Relaxed structures from a DFT study of these cases:
- an O vacancy with added F near the interface of amorphous SiO2 on amorphous InGaZnO4 (model 2)
- an O vacancy near the interface of amorphous SiO2 on amorphous InGaZnO4 (model 2)

They can include metastable forms and reference structures, such as a clean host or a free molecule. Learned potentials proposed many of the starting structures, and made any amorphous part.

A periodic cell (FGa20In20O149Si35Zn20, charge +1), relaxed in HSE06:
245
Lattice="11 0 0 0 11 0 0 0 26.7144" pbc="T T T"
In 0.01 9.056 0.101
O 3.553 9.101 0.124
Zn 9.02 1.189 0.243
O 6.948 1.412 0.2
O 7.247 3.902 0.505
Zn 10.698 3.576 0.62
O 6.73 6.827 0.687
Zn 5.86 0.059 0.905
O 6.834 9.418 0.871
O 9.76 10.589 1.001
Ga 2.548 10.562 1.131
Zn 2.684 7.607 1.214
O 9.792 7.905 1.4
Zn 2.293 2.599 1.733
O 3.965 6.312 1.74
O 4.24 0.041 1.819
O 9.487 2.47 1.793
F 9.094 5.315 1.886
O 1.529 9.181 1.857
O 0.95 4.103 2.054
O 1.637 0.875 2.202
In 8.499 9.286 2.26
Zn 10.551 0.778 2.463
In 7.856 3.438 2.622
In 5.759 6.672 2.562
Zn 10.655 6.738 2.561
O 3.501 3.376 2.944
O 1.497 6.86 3.028
In 2.846 5.287 3.207
O 6.58 2.039 3.436
O 7.467 7.676 3.385
O 6.756 5.045 3.537
Ga 4.573 10.29 3.486
O 8.917 10.857 3.541
Ga 1.737 8.601 3.689
In 0.04 3.63 3.844
O 3.616 8.762 3.826
O 6.365 10.225 3.778
Zn 4.747 2.373 3.987
O 0.12 1.655 4.25
Zn 1.89 0.841 4.324
Ga 8.288 6.105 4.287
O 9.102 4.143 4.386
O 4.484 6.24 4.446
Ga 7.358 0.7 4.459
O 10.024 6.705 4.468
O 3.86 0.608 4.555
O 0.943 9.981 4.648
O 1.51 4.666 5.096
Zn 6.94 8.74 5.076
Zn 10.058 0.055 5.175
Ga 5.73 5.037 5.25
O 4.525 3.619 5.545
Ga 3.826 7.687 5.54
O 1.885 7.754 5.637
O 8.642 1.372 5.664
O 7.057 6.564 5.72
Ga 2.747 3.633 6.127
In 0.287 6.346 6.14
O 5.184 8.942 6.068
O 8.395 9.593 6.056
O 2.29 1.845 6.243
O 6.211 0.924 6.28
In 9.03 3.252 6.427
O 6.983 4.174 6.421
In 4.373 0.015 6.549
Ga 1.11 9.479 6.485
O 0.013 10.972 6.936
O 9.537 5.327 7.142
O 4.221 6.654 7.103
Zn 7.915 0.391 7.315
Zn 6.168 2.633 7.332
Ga 7.714 5.745 7.289
O 2.735 9.867 7.257
Ga 0.866 1.512 7.41
O 10.866 3.048 7.427
O 10.835 8.305 7.417
Ga 8.999 8.799 7.567
Zn 5.726 7.827 7.652
O 2.862 4.158 7.87
O 8.061 2.279 8.15
O 1.098 6.095 8.17
O 7.862 7.46 8.183
Ga 3.03 5.994 8.355
O 4.387 0.644 8.593
Zn 10.98 4.531 8.695
O 8.37 10.086 8.781
Zn 3.323 2.538 8.864
O 5.409 3.049 9.045
O 7.152 5.238 9.038
O 1.649 1.468 9.077
Ga 0.638 7.808 9.2
O 5.35 8.823 9.181
In 3.475 9.755 9.208
O 2.553 7.748 9.516
Ga 8.59 2.682 9.843
O 4.167 5.775 9.838
Ga 8.606 6.145 9.824
Ga 5.624 4.637 9.941
O 10.145 7.157 10.039
Zn 9.815 10.552 10.02
O 0.49 9.55 10.055
O 9.953 1.491 10.171
O 9.44 4.388 10.166
In 6.97 8.993 10.39
In 5.208 1.345 10.459
Ga 0.68 1.989 10.522
O 3.667 2.694 10.844
O 1.002 3.813 10.825
O 7.345 2.16 11.126
Ga 3.691 7.096 11.146
O 3.452 10.63 11.081
O 7.816 7.135 11.17
O 6.057 10.674 11.361
O 8.682 9.753 11.533
Ga 2.688 3.939 11.667
O 5.929 4.759 11.75
In 1.535 10.123 11.761
Zn 10.524 4.637 11.931
O 5.278 7.885 11.92
O 0.897 1.112 12.108
O 2.969 5.699 12.246
In 9.604 7.97 12.22
O 2.685 8.289 12.246
In 7.604 0.439 12.464
Zn 6.901 3.397 12.698
O 10.779 6.355 12.666
In 6.654 6.423 12.799
In 4.35 9.662 12.778
Zn 1.44 7.073 13.164
O 0.285 9.05 13.304
O 2.542 3.442 13.431
O 6.162 1.839 13.504
O 10.322 3.473 13.614
O 8.062 4.731 13.566
O 8.154 7.566 13.821
O 2.41 10.48 13.801
O 8.968 0.693 13.864
In 0.93 2.108 13.898
O 5.546 10.483 14.205
In 3.421 5.083 14.277
O 5.246 6.196 14.421
Si 1.109 9.849 14.492
Si 9.154 4.082 14.598
Si 5.581 0.993 14.77
O 0.143 0.06 15.002
O 2.129 6.521 15.052
O 4.135 1.562 15.236
Si 9.506 10.954 15.157
O 8.964 9.46 15.334
O 8.306 2.989 15.436
Si 8.148 8.084 15.355
O 4.002 8.22 15.607
O 1.616 2.461 15.734
Si 5.274 7.223 15.71
O 9.842 5 15.762
O 6.579 8.131 15.775
O 1.416 8.918 15.763
Si 2.496 7.764 16.047
O 6.575 1.133 16.05
Si 3.136 2.419 16.148
O 3.826 4 16.16
O 9.158 0.741 16.509
Si 7.967 1.823 16.496
O 8.826 7.201 16.502
O 5.069 6.221 16.962
Si 9.376 5.815 17.09
Si 4.634 4.739 17.421
O 2.525 7.487 17.618
O 3.153 1.953 17.677
O 5.911 3.871 17.781
O 8.226 5.035 17.91
O 7.955 2.39 17.999
O 10.529 6.164 18.164
O 0.745 0.784 18.426
Si 7.37 3.8 18.485
O 3.652 4.81 18.67
Si 2.018 1.764 18.803
Si 2.561 7.907 19.18
O 1.403 3.176 19.284
O 9.866 9.781 19.272
O 2.972 9.444 19.425
Si 10.858 0.051 19.58
Si 10.843 6.541 19.715
O 1.12 7.517 19.767
O 2.899 1.061 19.97
O 3.638 7.042 19.993
O 7.286 3.807 20.084
Si 3.787 5.456 20.155
O 9.934 1.132 20.377
O 9.691 7.43 20.442
O 0.115 5.142 20.503
Si 2.562 10.581 20.512
Si 9.299 8.992 20.613
O 0.966 10.498 20.635
Si 1.254 3.995 20.669
O 5.236 5.256 20.755
O 2.64 4.755 21.037
O 7.712 9.054 20.981
Si 6.496 4.463 21.329
Si 9.413 0.586 21.817
O 0.991 2.883 21.812
O 7.796 0.534 21.944
O 9.832 9.974 21.852
O 7.45 5.523 22.048
O 3.211 10.428 21.954
Si 7.267 10.007 22.244
O 5.924 3.32 22.306
O 5.678 9.889 22.328
O 10.057 1.514 22.964
Si 4.413 10.622 22.987
Si 0.468 2.278 23.201
O 4.837 1.144 23.292
O 8.881 7.396 23.338
O 9.64 4.985 23.353
Si 8.284 5.884 23.371
Si 5.305 2.643 23.608
O 7.852 9.69 23.737
O 1.385 1.243 24.065
O 3.964 3.382 24.197
O 0.468 3.497 24.25
O 0.935 6.026 24.296
Si 8.9 8.632 24.38
O 3.939 9.955 24.371
Si 10.772 4.915 24.473
O 7.441 5.582 24.687
O 6.439 2.735 24.774
O 3.212 7.394 24.788
O 10.304 9.162 24.892
Si 2.063 6.414 25.387
O 5.592 8.305 25.45
Si 4.018 8.689 25.355
Si 1.205 1.313 25.686
Si 3.467 3.559 25.72
O 8.184 8.049 25.762
O 2.778 5.006 25.91
O 10.158 4.935 26.002
O 10.792 1.882 26.234
O 2.373 2.417 26.273
O 1.53 10.859 26.307
Si 6.338 2.849 26.384
In 8.248 5.653 26.542
Si 6.763 8.191 26.518
O 1.323 7.191 26.593
O 4.755 3.196 26.681
